Relaxed structures from a DFT study of the reaction Mo(CO)6 → Mo(CO)5* + CO (neutral ligand's displacement) on hydroxylated monoclinic HfO2(-111), with 2.3 terminal OH and 2.3 bridging OH per nm²

They can include metastable forms and reference structures, such as a clean host or a free molecule. Learned potentials proposed many of the starting structures, and made any amorphous part.

A slab (H12Hf36O78), relaxed in r2SCAN+rVV10 with the first 45 atoms held:
126
Lattice="11.8704 0 0 -4.9449 11.0328 0 0 0 30" pbc="T T F"
H 5.751 0.775 6.004
H 0.148 4.439 6
H 6.411 8.122 6.001
O 6.536 0.742 6.556
O 0.933 4.409 6.553
O 7.196 8.091 6.554
H 7.313 2.317 6.789
H 1.708 5.995 6.787
H -3.897 9.674 6.787
O 7.827 3.063 7.194
O 2.221 6.74 7.193
O -3.384 10.418 7.194
O 10.59 0.437 7.717
O 4.985 4.115 7.717
O -0.62 7.793 7.717
O 4.18 0.523 7.891
O -1.425 4.201 7.891
O 4.84 7.878 7.891
O 1.743 1.992 8.309
Hf 9.5 2.307 8.263
O 8.008 5.67 8.308
Hf 3.895 5.984 8.263
O 2.403 9.348 8.307
Hf -1.71 9.662 8.263
Hf 6.26 0.164 8.485
O 8.253 0.694 8.528
Hf 3.756 2.563 8.468
Hf 0.655 3.841 8.484
O 2.648 4.372 8.528
Hf -1.849 6.241 8.467
Hf 6.92 7.519 8.484
O -2.957 8.05 8.527
Hf 4.416 9.918 8.467
Hf 0.508 0.409 8.787
Hf 6.774 4.087 8.787
Hf 1.168 7.764 8.787
O 5.817 2.115 9.188
O 0.213 5.793 9.187
O 6.478 9.47 9.187
O -0.555 2.245 9.378
O 5.71 5.923 9.378
O 0.105 9.6 9.378
O 8.502 3.201 9.729
O 2.897 6.879 9.728
O -2.708 10.556 9.728
O 3.698 2.766 10.435
O -1.907 6.444 10.435
O 4.359 10.121 10.435
O 6.613 0.147 10.787
O 1.008 3.825 10.787
O 7.273 7.503 10.787
O 0.205 0.299 10.939
O 6.471 3.977 10.939
O 0.866 7.655 10.938
Hf 5.491 1.977 11.297
Hf -0.114 5.655 11.297
Hf 6.151 9.332 11.297
Hf -0.268 2.276 11.547
Hf 5.998 5.954 11.547
Hf 0.393 9.631 11.547
O 4.225 0.413 11.62
O -1.38 4.091 11.62
O 4.886 7.768 11.62
O 9.626 1.681 11.678
O 4.02 5.359 11.677
O -1.585 9.037 11.677
Hf 8.511 3.495 11.753
Hf 2.906 7.173 11.752
Hf -2.699 10.85 11.752
Hf 8.361 0.118 11.987
Hf 2.755 3.796 11.987
Hf -2.85 7.474 11.987
O 1.77 1.793 12.358
O 8.036 5.471 12.358
O 2.43 9.148 12.358
O 7.237 1.951 12.504
O 1.632 5.629 12.503
O -3.973 9.306 12.503
O 4.551 3.008 12.848
O -1.055 6.685 12.847
O 5.212 10.364 12.847
O -0.28 2.532 13.579
O 5.986 6.211 13.579
O 0.382 9.889 13.578
O 8.802 3.524 13.924
O 3.197 7.201 13.924
O -2.408 10.879 13.924
O 2.424 3.658 14.084
O -3.181 7.335 14.084
O 3.085 11.013 14.084
Hf 1.47 1.68 14.514
Hf 7.736 5.358 14.514
Hf 2.131 9.035 14.514
O 5.595 1.391 14.739
O -0.01 5.068 14.739
O 6.255 8.746 14.739
Hf 7.59 1.926 14.807
Hf 4.494 3.21 14.812
Hf 1.985 5.603 14.806
Hf -1.111 6.888 14.811
Hf -3.62 9.281 14.806
Hf 5.154 10.566 14.811
O 0.242 0.094 15.006
Hf -1.259 3.466 15.038
O 6.507 3.771 15.007
Hf 5.007 7.144 15.038
O 0.902 7.449 15.006
Hf -0.599 10.821 15.038
O 9.663 1.567 15.405
O 4.058 5.244 15.406
O -1.547 8.922 15.406
O 3.263 1.663 15.574
O -2.342 5.341 15.574
O 3.924 9.018 15.574
O 0.418 2.713 16.1
O 6.684 6.391 16.1
O 1.079 10.068 16.1
H 0.933 3.462 16.503
H 7.198 7.14 16.503
H 1.593 10.817 16.503
O 7.302 1.336 16.732
O 1.696 5.012 16.731
O 7.963 8.69 16.732
H 8.086 1.298 17.286
H 2.48 4.975 17.286
H -3.125 8.652 17.287

A slab (C6H12Hf36MoO84), relaxed in r2SCAN+rVV10 with the first 45 atoms held:
139
Lattice="11.8704 0 0 -4.9449 11.0328 0 0 0 30" pbc="T T F"
H 5.751 0.775 6.004
H 0.148 4.439 6
H 6.411 8.122 6.001
O 6.536 0.742 6.556
O 0.933 4.409 6.553
O 7.196 8.091 6.554
H 7.313 2.317 6.789
H 1.708 5.995 6.787
H -3.897 9.674 6.787
O 7.827 3.063 7.194
O 2.221 6.74 7.193
O -3.384 10.418 7.194
O 10.59 0.437 7.717
O 4.985 4.115 7.717
O -0.62 7.793 7.717
O 4.18 0.523 7.891
O -1.425 4.201 7.891
O 4.84 7.878 7.891
O 1.743 1.992 8.309
Hf 9.5 2.307 8.263
O 8.008 5.67 8.308
Hf 3.895 5.984 8.263
O 2.403 9.348 8.307
Hf -1.71 9.662 8.263
Hf 6.26 0.164 8.485
O 8.253 0.694 8.528
Hf 3.756 2.563 8.468
Hf 0.655 3.841 8.484
O 2.648 4.372 8.528
Hf -1.849 6.241 8.467
Hf 6.92 7.519 8.484
O -2.957 8.05 8.527
Hf 4.416 9.918 8.467
Hf 0.508 0.409 8.787
Hf 6.774 4.087 8.787
Hf 1.168 7.764 8.787
O 5.817 2.115 9.188
O 0.213 5.793 9.187
O 6.478 9.47 9.187
O -0.555 2.245 9.378
O 5.71 5.923 9.378
O 0.105 9.6 9.378
O 8.502 3.201 9.729
O 2.897 6.879 9.728
O -2.708 10.556 9.728
O 3.701 2.765 10.433
O -1.908 6.442 10.431
O 4.36 10.126 10.439
O 6.617 0.148 10.794
O 1.008 3.824 10.783
O 7.272 7.508 10.789
O 0.205 0.298 10.94
O 6.469 3.974 10.938
O 0.865 7.659 10.939
Hf 5.495 1.975 11.296
Hf -0.113 5.653 11.291
Hf 6.145 9.339 11.304
Hf -0.268 2.276 11.544
Hf 5.997 5.955 11.544
O 4.225 0.414 11.608
O -1.382 4.089 11.613
O 4.884 7.77 11.617
Hf 0.392 9.637 11.563
O 9.626 1.679 11.682
O 4.022 5.361 11.675
O -1.585 9.036 11.683
Hf 8.51 3.492 11.752
Hf 2.904 7.176 11.751
Hf -2.692 10.851 11.751
Hf 8.367 0.115 12.002
Hf 2.758 3.8 11.977
Hf -2.85 7.469 11.978
O 8.032 5.468 12.349
O 1.773 1.793 12.35
O 2.426 9.151 12.362
O 7.236 1.948 12.515
O 1.63 5.631 12.493
O -3.971 9.309 12.512
O 4.553 3.004 12.844
O -1.057 6.679 12.836
O 5.21 10.351 12.871
O -0.275 2.542 13.572
O 5.987 6.217 13.575
O 0.375 9.913 13.598
O 8.8 3.53 13.92
O 3.198 7.193 13.913
O -2.385 10.887 13.931
O 2.425 3.672 14.067
O -3.191 7.324 14.07
O 3.089 11.014 14.102
Hf 1.474 1.687 14.496
Hf 7.735 5.359 14.508
Hf 2.123 9.035 14.511
O -0.007 5.062 14.73
O 5.59 1.394 14.781
Hf 7.588 1.928 14.811
Hf 4.493 3.223 14.804
Hf 1.985 5.606 14.795
Hf -1.11 6.881 14.796
O 6.263 8.752 14.781
Hf -3.612 9.279 14.769
Hf 5.152 10.565 14.855
O 0.262 0.095 14.981
Hf -1.262 3.47 15.028
O 6.508 3.774 15.006
Hf 5.002 7.145 15.035
O 0.9 7.444 14.997
Hf -0.603 10.829 15.096
O 9.664 1.585 15.398
O 4.057 5.25 15.412
O -1.545 8.889 15.368
O 3.251 1.708 15.557
O -2.342 5.342 15.574
O 3.913 8.996 15.566
O 0.413 2.706 16.108
O 6.681 6.386 16.102
O 1.103 10.052 16.106
H 0.928 3.471 16.486
H 7.203 7.134 16.491
H 1.617 10.797 16.515
O 7.33 1.33 16.745
O 1.689 5.008 16.719
O -3.841 8.677 16.727
H -2.981 8.515 17.126
H 8.138 1.282 17.262
H 2.468 4.97 17.28
O 5.702 10.641 17.368
O -1.48 10.832 17.535
C 6.55 10.839 18.115
C -2.375 10.957 18.247
O 1.012 3.279 19.212
C 1.01 2.144 19.307
Mo 1.034 0.098 19.566
C -3.877 9.09 19.833
O 8.018 7.959 19.976
C 11.38 0.268 20.948
C 2.399 0.319 21.093
O 10.543 0.367 21.715
O 3.147 0.431 21.946

A slab (C6H12Hf36MoO84), relaxed in r2SCAN+rVV10 with the first 45 atoms held:
139
Lattice="11.8704 0 0 -4.9449 11.0328 0 0 0 30" pbc="T T F"
H 5.751 0.775 6.004
H 0.148 4.439 6
H 6.411 8.122 6.001
O 6.536 0.742 6.556
O 0.933 4.409 6.553
O 7.196 8.091 6.554
H 7.313 2.317 6.789
H 1.708 5.995 6.787
H -3.897 9.674 6.787
O 7.827 3.063 7.194
O 2.221 6.74 7.193
O -3.384 10.418 7.194
O 10.59 0.437 7.717
O 4.985 4.115 7.717
O -0.62 7.793 7.717
O 4.18 0.523 7.891
O -1.425 4.201 7.891
O 4.84 7.878 7.891
O 1.743 1.992 8.309
Hf 9.5 2.307 8.263
O 8.008 5.67 8.308
Hf 3.895 5.984 8.263
O 2.403 9.348 8.307
Hf -1.71 9.662 8.263
Hf 6.26 0.164 8.485
O 8.253 0.694 8.528
Hf 3.756 2.563 8.468
Hf 0.655 3.841 8.484
O 2.648 4.372 8.528
Hf -1.849 6.241 8.467
Hf 6.92 7.519 8.484
O -2.957 8.05 8.527
Hf 4.416 9.918 8.467
Hf 0.508 0.409 8.787
Hf 6.774 4.087 8.787
Hf 1.168 7.764 8.787
O 5.817 2.115 9.188
O 0.213 5.793 9.187
O 6.478 9.47 9.187
O -0.555 2.245 9.378
O 5.71 5.923 9.378
O 0.105 9.6 9.378
O 8.502 3.201 9.729
O 2.897 6.879 9.728
O -2.708 10.556 9.728
O 3.698 2.771 10.437
O -1.904 6.444 10.435
O 4.358 10.121 10.433
O 6.611 0.148 10.787
O 1.012 3.826 10.792
O 7.273 7.503 10.786
O 0.205 0.299 10.938
O 6.469 3.98 10.941
O 0.867 7.653 10.939
Hf 5.486 1.982 11.302
Hf -0.11 5.653 11.296
Hf 6.151 9.331 11.293
Hf -0.266 2.278 11.544
Hf 0.392 9.632 11.544
O 4.222 0.412 11.615
O -1.379 4.092 11.615
Hf 5.995 5.957 11.558
O 4.883 7.769 11.611
O 9.626 1.682 11.674
Hf 8.511 3.496 11.749
O 4.021 5.358 11.687
O -1.585 9.034 11.675
Hf 2.909 7.172 11.754
Hf -2.7 10.847 11.752
Hf 8.36 0.122 11.98
Hf 2.762 3.791 11.999
Hf -2.849 7.474 11.983
O 1.77 1.79 12.358
O 8.035 5.474 12.351
O 2.43 9.148 12.355
O 7.235 1.955 12.499
O 1.635 5.628 12.513
O -3.98 9.301 12.507
O -1.052 6.681 12.848
O 5.212 10.36 12.844
O 4.546 2.993 12.862
O -0.281 2.536 13.575
O 5.986 6.238 13.59
O 0.379 9.895 13.574
O 8.813 3.521 13.914
O 3.208 7.208 13.934
O -2.412 10.86 13.913
O 2.424 3.653 14.099
O -3.172 7.339 14.081
O 3.081 11.03 14.071
Hf 1.466 1.671 14.507
Hf 7.738 5.359 14.495
Hf 2.13 9.043 14.505
O 5.599 1.39 14.769
Hf 7.59 1.933 14.798
Hf 4.488 3.201 14.845
O -0.001 5.071 14.754
Hf 1.994 5.606 14.803
Hf -1.105 6.887 14.81
O 6.256 8.748 14.777
Hf -3.62 9.275 14.806
Hf 5.154 10.578 14.802
O 0.246 0.089 15.013
Hf -1.256 3.47 15.035
O 6.514 3.776 14.974
O 0.907 7.452 15.004
Hf -0.605 10.819 15.035
Hf 4.999 7.158 15.078
O 9.667 1.57 15.408
O 4.062 5.242 15.399
O -1.545 8.922 15.418
O 3.915 9.059 15.543
O 3.244 1.628 15.557
O -2.338 5.338 15.564
O 0.418 2.709 16.101
O 6.729 6.37 16.093
O 1.079 10.071 16.103
H 0.936 3.457 16.498
H 7.245 7.135 16.472
H 1.595 10.818 16.5
O 7.341 1.37 16.747
O 1.716 5.02 16.743
O 7.985 8.657 16.743
H 8.174 1.285 17.22
H -3.067 8.602 17.244
O 4.917 3.119 17.324
H 2.526 4.964 17.256
O 4.486 7.244 17.627
C 5.197 3.805 18.2
C 4.883 6.509 18.42
O 8.555 5.616 18.613
C 7.493 5.435 18.977
Mo 5.579 5.112 19.698
C 3.688 4.802 20.443
O 2.636 4.633 20.849
C 6.324 3.581 20.886
C 5.91 6.536 21.166
O 6.737 2.726 21.513
O 6.08 7.337 21.957

A slab (C6H12Hf36MoO84), relaxed in r2SCAN+rVV10 with the first 45 atoms held:
139
Lattice="11.8704 0 0 -4.9449 11.0328 0 0 0 30" pbc="T T F"
H 5.751 0.775 6.004
H 0.148 4.439 6
H 6.411 8.122 6.001
O 6.536 0.742 6.556
O 0.933 4.409 6.553
O 7.196 8.091 6.554
H 7.313 2.317 6.789
H 1.708 5.995 6.787
H -3.897 9.674 6.787
O 7.827 3.063 7.194
O 2.221 6.74 7.193
O -3.384 10.418 7.194
O 10.59 0.437 7.717
O 4.985 4.115 7.717
O -0.62 7.793 7.717
O 4.18 0.523 7.891
O -1.425 4.201 7.891
O 4.84 7.878 7.891
O 1.743 1.992 8.309
Hf 9.5 2.307 8.263
O 8.008 5.67 8.308
Hf 3.895 5.984 8.263
O 2.403 9.348 8.307
Hf -1.71 9.662 8.263
Hf 6.26 0.164 8.485
O 8.253 0.694 8.528
Hf 3.756 2.563 8.468
Hf 0.655 3.841 8.484
O 2.648 4.372 8.528
Hf -1.849 6.241 8.467
Hf 6.92 7.519 8.484
O -2.957 8.05 8.527
Hf 4.416 9.918 8.467
Hf 0.508 0.409 8.787
Hf 6.774 4.087 8.787
Hf 1.168 7.764 8.787
O 5.817 2.115 9.188
O 0.213 5.793 9.187
O 6.478 9.47 9.187
O -0.555 2.245 9.378
O 5.71 5.923 9.378
O 0.105 9.6 9.378
O 8.502 3.201 9.729
O 2.897 6.879 9.728
O -2.708 10.556 9.728
O 3.699 2.769 10.437
O -1.905 6.444 10.433
O 4.359 10.124 10.435
O 6.612 0.152 10.789
O 1.012 3.824 10.791
O 7.274 7.505 10.785
O 0.205 0.3 10.938
O 6.469 3.975 10.94
O 0.866 7.656 10.941
Hf 5.487 1.981 11.302
Hf -0.111 5.652 11.293
Hf 6.151 9.334 11.295
Hf -0.267 2.277 11.547
Hf 5.998 5.954 11.543
O 4.222 0.413 11.612
O -1.38 4.089 11.612
O 4.884 7.77 11.61
Hf 0.391 9.637 11.557
O 9.625 1.68 11.677
O 4.022 5.36 11.684
Hf 2.905 7.177 11.75
O -1.583 9.036 11.685
Hf 8.512 3.492 11.752
Hf -2.697 10.85 11.753
Hf 8.359 0.12 11.986
Hf 2.762 3.793 11.994
Hf -2.849 7.472 11.981
O 8.037 5.467 12.348
O 1.769 1.791 12.359
O 2.427 9.156 12.352
O 7.233 1.95 12.513
O 1.633 5.63 12.506
O -3.973 9.308 12.504
O -1.056 6.675 12.841
O 5.209 10.361 12.848
O 4.547 2.991 12.862
O -0.283 2.534 13.579
O 5.996 6.231 13.568
O 0.384 9.915 13.593
O 8.815 3.522 13.919
O 3.197 7.219 13.912
O -2.399 10.879 13.932
O 2.422 3.663 14.088
O -3.189 7.327 14.074
O 3.087 11.021 14.087
Hf 1.471 1.681 14.51
Hf 7.74 5.36 14.501
Hf 2.131 9.042 14.507
O 6.262 8.753 14.746
O 5.59 1.394 14.807
Hf 7.586 1.931 14.803
Hf 4.489 3.224 14.84
O -0.005 5.063 14.752
Hf 1.986 5.613 14.793
Hf -1.112 6.882 14.801
Hf -3.614 9.277 14.793
Hf 5.159 10.569 14.81
O 0.246 0.094 15.006
Hf -1.258 3.466 15.041
O 6.514 3.778 14.954
Hf 5.007 7.154 15.024
O 0.903 7.451 14.997
Hf -0.61 10.817 15.082
O 9.659 1.568 15.42
O 4.053 5.274 15.375
O -1.539 8.887 15.36
O 3.244 1.674 15.571
O -2.344 5.338 15.576
O 3.928 9.024 15.571
O 0.421 2.71 16.109
O 6.678 6.387 16.097
O 1.114 10.057 16.106
H 0.941 3.462 16.498
H 7.199 7.132 16.495
H 1.629 10.809 16.494
O 1.727 5.013 16.732
O -3.88 8.693 16.728
O 7.323 1.373 16.763
H 8.157 1.3 17.237
H 2.543 4.985 17.238
H -3.068 8.64 17.24
O 4.953 3.385 17.335
O -1.338 10.671 17.572
C 4.824 2.782 18.303
C 3.897 0.295 18.472
O 7.454 0.478 19.776
C 6.387 0.875 19.817
Mo 4.456 1.6 19.9
C 2.531 2.335 19.964
O 1.468 2.743 19.98
C 5.069 3.074 21.226
C 4.002 0.27 21.425
O 5.407 3.904 21.928
O -1.202 10.554 22.243

A slab (C6H12Hf36MoO84), relaxed in r2SCAN+rVV10 with the first 45 atoms held:
139
Lattice="11.8704 0 0 -4.9449 11.0328 0 0 0 30" pbc="T T F"
H 5.751 0.775 6.004
H 0.148 4.439 6
H 6.411 8.122 6.001
O 6.536 0.742 6.556
O 0.933 4.409 6.553
O 7.196 8.091 6.554
H 7.313 2.317 6.789
H 1.708 5.995 6.787
H -3.897 9.674 6.787
O 7.827 3.063 7.194
O 2.221 6.74 7.193
O -3.384 10.418 7.194
O 10.59 0.437 7.717
O 4.985 4.115 7.717
O -0.62 7.793 7.717
O 4.18 0.523 7.891
O -1.425 4.201 7.891
O 4.84 7.878 7.891
O 1.743 1.992 8.309
Hf 9.5 2.307 8.263
O 8.008 5.67 8.308
Hf 3.895 5.984 8.263
O 2.403 9.348 8.307
Hf -1.71 9.662 8.263
Hf 6.26 0.164 8.485
O 8.253 0.694 8.528
Hf 3.756 2.563 8.468
Hf 0.655 3.841 8.484
O 2.648 4.372 8.528
Hf -1.849 6.241 8.467
Hf 6.92 7.519 8.484
O -2.957 8.05 8.527
Hf 4.416 9.918 8.467
Hf 0.508 0.409 8.787
Hf 6.774 4.087 8.787
Hf 1.168 7.764 8.787
O 5.817 2.116 9.188
O 0.213 5.793 9.187
O 6.478 9.47 9.187
O -0.556 2.245 9.378
O 5.71 5.923 9.378
O 0.104 9.6 9.378
O 8.502 3.201 9.728
O 2.897 6.879 9.728
O -2.708 10.556 9.728
O 3.7 2.765 10.433
O -1.908 6.442 10.431
O 4.36 10.125 10.439
O 6.617 0.148 10.794
O 1.008 3.823 10.783
O 7.271 7.508 10.789
O 0.205 0.298 10.94
O 6.47 3.974 10.938
O 0.865 7.659 10.939
Hf 5.495 1.975 11.295
Hf -0.113 5.653 11.291
Hf 6.145 9.339 11.304
Hf -0.269 2.275 11.544
Hf 5.997 5.955 11.544
O 4.224 0.413 11.608
O -1.382 4.089 11.613
O 4.884 7.769 11.617
Hf 0.392 9.637 11.562
O 9.626 1.679 11.682
O 4.021 5.361 11.675
O -1.586 9.036 11.683
Hf 8.51 3.492 11.752
Hf 2.904 7.176 11.751
Hf -2.693 10.851 11.751
Hf 8.367 0.114 12.002
Hf 2.757 3.8 11.977
Hf -2.851 7.469 11.978
O 8.032 5.468 12.349
O 1.773 1.793 12.35
O 2.425 9.151 12.363
O 7.236 1.947 12.515
O 1.629 5.631 12.493
O -3.972 9.308 12.512
O 4.553 3.004 12.844
O -1.058 6.679 12.836
O 5.21 10.351 12.871
O -0.275 2.542 13.572
O 5.987 6.217 13.575
O 0.375 9.913 13.598
O 8.8 3.53 13.92
O 3.197 7.193 13.913
O -2.386 10.887 13.931
O 2.424 3.672 14.066
O -3.191 7.324 14.071
O 3.089 11.014 14.103
Hf 1.474 1.688 14.495
Hf 7.735 5.359 14.508
Hf 2.123 9.035 14.512
O -0.007 5.062 14.732
O 5.59 1.393 14.781
Hf 7.587 1.928 14.812
Hf 4.493 3.224 14.804
Hf 1.984 5.605 14.795
Hf -1.11 6.881 14.797
O 6.262 8.752 14.781
Hf -3.613 9.279 14.769
Hf 5.151 10.565 14.856
O 0.261 0.095 14.981
Hf -1.263 3.469 15.028
O 6.508 3.774 15.006
Hf 5.001 7.144 15.035
O 0.9 7.444 14.998
Hf -0.604 10.829 15.095
O 9.664 1.585 15.399
O 4.057 5.25 15.412
O -1.546 8.889 15.369
O 3.251 1.708 15.555
O -2.343 5.342 15.574
O 3.912 8.995 15.566
O 0.413 2.705 16.107
O 6.681 6.387 16.102
O 1.1 10.052 16.108
H 0.928 3.469 16.486
H 7.203 7.135 16.49
H 1.614 10.797 16.516
O 7.329 1.331 16.745
O 1.693 5.006 16.72
O -3.842 8.677 16.728
H -2.981 8.515 17.126
H 8.138 1.282 17.262
H 2.476 4.967 17.275
O 5.695 10.623 17.357
O -1.508 10.84 17.541
C 6.534 10.82 18.116
C -2.403 10.973 18.252
O 0.861 3.277 19.209
C 0.912 2.144 19.307
Mo 1.004 0.099 19.573
C -3.865 9.093 19.838
O 8.049 7.963 19.978
C 11.345 0.221 20.954
C 2.365 0.366 21.098
O 10.503 0.283 21.719
O 3.112 0.508 21.947

A slab (C5H12Hf36MoO83), relaxed in r2SCAN+rVV10 with the first 45 atoms held:
137
Lattice="11.8704 0 0 -4.9449 11.0328 0 0 0 30" pbc="T T F"
H 5.751 0.775 6.004
H 0.148 4.439 6
H 6.411 8.122 6.001
O 6.536 0.742 6.556
O 0.933 4.409 6.553
O 7.196 8.091 6.554
H 7.313 2.317 6.789
H 1.708 5.995 6.787
H -3.897 9.674 6.787
O 7.827 3.063 7.194
O 2.221 6.74 7.193
O -3.384 10.418 7.194
O 10.59 0.437 7.717
O 4.985 4.115 7.717
O -0.62 7.793 7.717
O 4.18 0.523 7.891
O -1.425 4.201 7.891
O 4.84 7.878 7.891
O 1.743 1.992 8.309
Hf 9.5 2.307 8.263
O 8.008 5.67 8.308
Hf 3.895 5.984 8.263
O 2.403 9.348 8.307
Hf -1.71 9.662 8.263
Hf 6.26 0.164 8.485
O 8.253 0.694 8.528
Hf 3.756 2.563 8.468
Hf 0.655 3.841 8.484
O 2.648 4.372 8.528
Hf -1.849 6.241 8.467
Hf 6.92 7.519 8.484
O -2.957 8.05 8.527
Hf 4.416 9.918 8.467
Hf 0.508 0.409 8.787
Hf 6.774 4.087 8.787
Hf 1.168 7.764 8.787
O 5.817 2.115 9.188
O 0.213 5.793 9.187
O 6.478 9.47 9.187
O -0.555 2.245 9.378
O 5.71 5.923 9.378
O 0.105 9.6 9.378
O 8.502 3.201 9.729
O 2.897 6.879 9.728
O -2.708 10.556 9.728
O 3.699 2.774 10.439
O -1.904 6.439 10.431
O 4.356 10.118 10.432
O 6.611 0.15 10.79
O 1.014 3.826 10.795
O 7.272 7.501 10.784
O 0.205 0.306 10.941
O 6.471 3.978 10.941
O 0.864 7.651 10.936
Hf 5.484 1.985 11.308
Hf -0.106 5.65 11.294
Hf 6.149 9.332 11.292
Hf 5.996 5.954 11.548
Hf 0.392 9.633 11.544
O 4.223 0.415 11.613
Hf -0.268 2.285 11.567
O -1.381 4.091 11.607
O 4.884 7.765 11.617
O 9.628 1.678 11.683
Hf 8.519 3.488 11.747
O 4.025 5.359 11.689
O -1.587 9.04 11.669
Hf -2.701 10.859 11.748
Hf 2.903 7.17 11.751
Hf 8.358 0.114 11.982
Hf 2.764 3.793 12.007
Hf -2.844 7.479 11.967
O 8.04 5.466 12.346
O 1.764 1.802 12.364
O 2.426 9.142 12.351
O 7.243 1.953 12.506
O 1.633 5.627 12.515
O -3.979 9.31 12.493
O -1.047 6.686 12.836
O 5.205 10.35 12.841
O 4.546 2.995 12.869
O -0.285 2.568 13.602
O 6.007 6.23 13.589
O 0.374 9.885 13.574
O 8.825 3.536 13.937
O 3.204 7.205 13.922
O -2.411 10.867 13.898
O 2.439 3.665 14.112
O -3.183 7.35 14.052
O 3.066 10.998 14.07
Hf 1.454 1.677 14.51
Hf 7.76 5.354 14.469
Hf 2.126 9.043 14.511
O 6.26 8.725 14.747
O 5.597 1.394 14.755
Hf 7.598 1.92 14.783
O -0.008 5.071 14.784
Hf 1.983 5.601 14.829
Hf -1.101 6.912 14.793
Hf -3.62 9.286 14.762
Hf 5.149 10.558 14.803
Hf 4.486 3.195 14.864
O 0.239 0.083 14.987
O 6.521 3.784 14.961
Hf 4.981 7.147 15.025
O 0.911 7.452 15.008
Hf -0.607 10.825 15.036
Hf -1.265 3.473 15.115
O 9.67 1.524 15.336
O 4.079 5.276 15.419
O -1.56 8.93 15.405
O 3.242 1.62 15.545
O -2.338 5.409 15.525
O 3.92 9.014 15.575
O 0.436 2.692 16.112
O 1.075 10.072 16.093
O 6.745 6.41 16.181
H 7.25 7.26 16.424
H 0.952 3.427 16.534
H 1.591 10.819 16.498
O 7.337 1.334 16.714
O 1.728 4.997 16.749
O 7.953 8.665 16.698
H 8.137 1.272 17.243
H -3.117 8.648 17.23
O 4.883 3.144 17.328
H 2.509 4.957 17.307
O 9.469 3.474 17.451
C 5.669 3.927 17.674
C 8.537 4.131 17.696
Mo 7.007 5.299 18.235
C 8.455 6.653 18.826
C 5.491 6.544 18.933
O -2.573 7.327 19.203
O 4.659 7.2 19.355
C 7.108 4.459 20.015
O 7.162 3.964 21.051

A slab (C5H12Hf36MoO83), relaxed in r2SCAN+rVV10 with the first 45 atoms held:
137
Lattice="11.8704 0 0 -4.9449 11.0328 0 0 0 30" pbc="T T F"
H 5.751 0.775 6.004
H 0.148 4.439 6
H 6.411 8.122 6.001
O 6.536 0.742 6.556
O 0.933 4.409 6.553
O 7.196 8.091 6.554
H 7.313 2.317 6.789
H 1.708 5.995 6.787
H -3.897 9.674 6.787
O 7.827 3.063 7.194
O 2.221 6.74 7.193
O -3.384 10.418 7.194
O 10.59 0.437 7.717
O 4.985 4.115 7.717
O -0.62 7.793 7.717
O 4.18 0.523 7.891
O -1.425 4.201 7.891
O 4.84 7.878 7.891
O 1.743 1.992 8.309
Hf 9.5 2.307 8.263
O 8.008 5.67 8.308
Hf 3.895 5.984 8.263
O 2.403 9.348 8.307
Hf -1.71 9.662 8.263
Hf 6.26 0.164 8.485
O 8.253 0.694 8.528
Hf 3.756 2.563 8.468
Hf 0.655 3.841 8.484
O 2.648 4.372 8.528
Hf -1.849 6.241 8.467
Hf 6.92 7.519 8.484
O -2.957 8.05 8.527
Hf 4.416 9.918 8.467
Hf 0.508 0.409 8.787
Hf 6.774 4.087 8.787
Hf 1.168 7.764 8.787
O 5.817 2.115 9.188
O 0.213 5.793 9.187
O 6.478 9.47 9.187
O -0.555 2.245 9.378
O 5.71 5.923 9.378
O 0.105 9.6 9.378
O 8.502 3.201 9.729
O 2.897 6.879 9.728
O -2.708 10.556 9.728
O 3.699 2.78 10.441
O -1.903 6.439 10.43
O 4.357 10.122 10.432
O 6.612 0.152 10.79
O 1.016 3.825 10.797
O 7.272 7.5 10.782
O 0.206 0.307 10.941
O 6.469 3.978 10.941
O 0.864 7.651 10.937
Hf 5.482 1.987 11.308
Hf -0.103 5.649 11.291
Hf 6.148 9.332 11.291
Hf 5.996 5.955 11.548
Hf 0.394 9.634 11.544
O 4.223 0.414 11.607
Hf -0.267 2.286 11.569
O -1.379 4.089 11.604
O 4.882 7.766 11.611
O 9.631 1.679 11.687
Hf 8.52 3.488 11.746
O 4.025 5.36 11.696
O -1.585 9.037 11.672
Hf -2.699 10.857 11.746
Hf 2.902 7.17 11.752
Hf 8.359 0.115 11.981
Hf 2.762 3.796 12.017
Hf -2.845 7.477 11.964
O 8.043 5.464 12.343
O 2.428 9.145 12.348
O 1.766 1.801 12.365
O 7.244 1.955 12.506
O 1.631 5.628 12.519
O -3.979 9.31 12.49
O -1.049 6.671 12.834
O 5.205 10.348 12.841
O 4.537 2.988 12.871
O -0.276 2.579 13.608
O 6.022 6.252 13.582
O 0.378 9.894 13.572
O 8.835 3.538 13.936
O 3.206 7.216 13.927
O -2.406 10.866 13.895
O -3.18 7.354 14.048
O 2.424 3.661 14.133
O 3.072 11.001 14.07
Hf 1.466 1.67 14.501
Hf 7.76 5.355 14.465
Hf 2.131 9.048 14.509
O 6.263 8.726 14.747
O 5.604 1.391 14.76
Hf 7.601 1.92 14.785
O 0.002 5.076 14.847
Hf 2.005 5.616 14.848
Hf -1.1 6.917 14.785
Hf -3.618 9.286 14.761
Hf 5.153 10.559 14.802
Hf 4.487 3.196 14.866
O 0.242 0.083 14.982
O 6.529 3.782 14.951
Hf 4.985 7.147 15.027
O 0.905 7.462 14.983
Hf -0.601 10.826 15.039
Hf -1.267 3.477 15.115
O 9.679 1.526 15.339
O 4.11 5.251 15.345
O -1.557 8.929 15.405
O 3.243 1.612 15.549
O -2.34 5.413 15.521
O 3.925 9.019 15.575
O 0.445 2.673 16.129
O 1.077 10.069 16.098
O 6.743 6.409 16.182
H 7.248 7.258 16.425
H 1.594 10.815 16.501
H 0.995 3.328 16.593
O 7.346 1.332 16.715
O 7.955 8.667 16.698
O 1.906 5.297 16.824
H 8.148 1.271 17.241
H -3.115 8.649 17.23
O 4.89 3.143 17.316
O 9.486 3.481 17.439
H 1.153 5.562 17.356
C 5.665 3.928 17.672
C 8.541 4.125 17.686
Mo 7.024 5.293 18.233
C 8.5 6.617 18.79
C 5.53 6.563 18.962
O -2.495 7.271 19.129
O 4.732 7.241 19.408
C 7.136 4.446 20.008
O 7.201 3.945 21.041
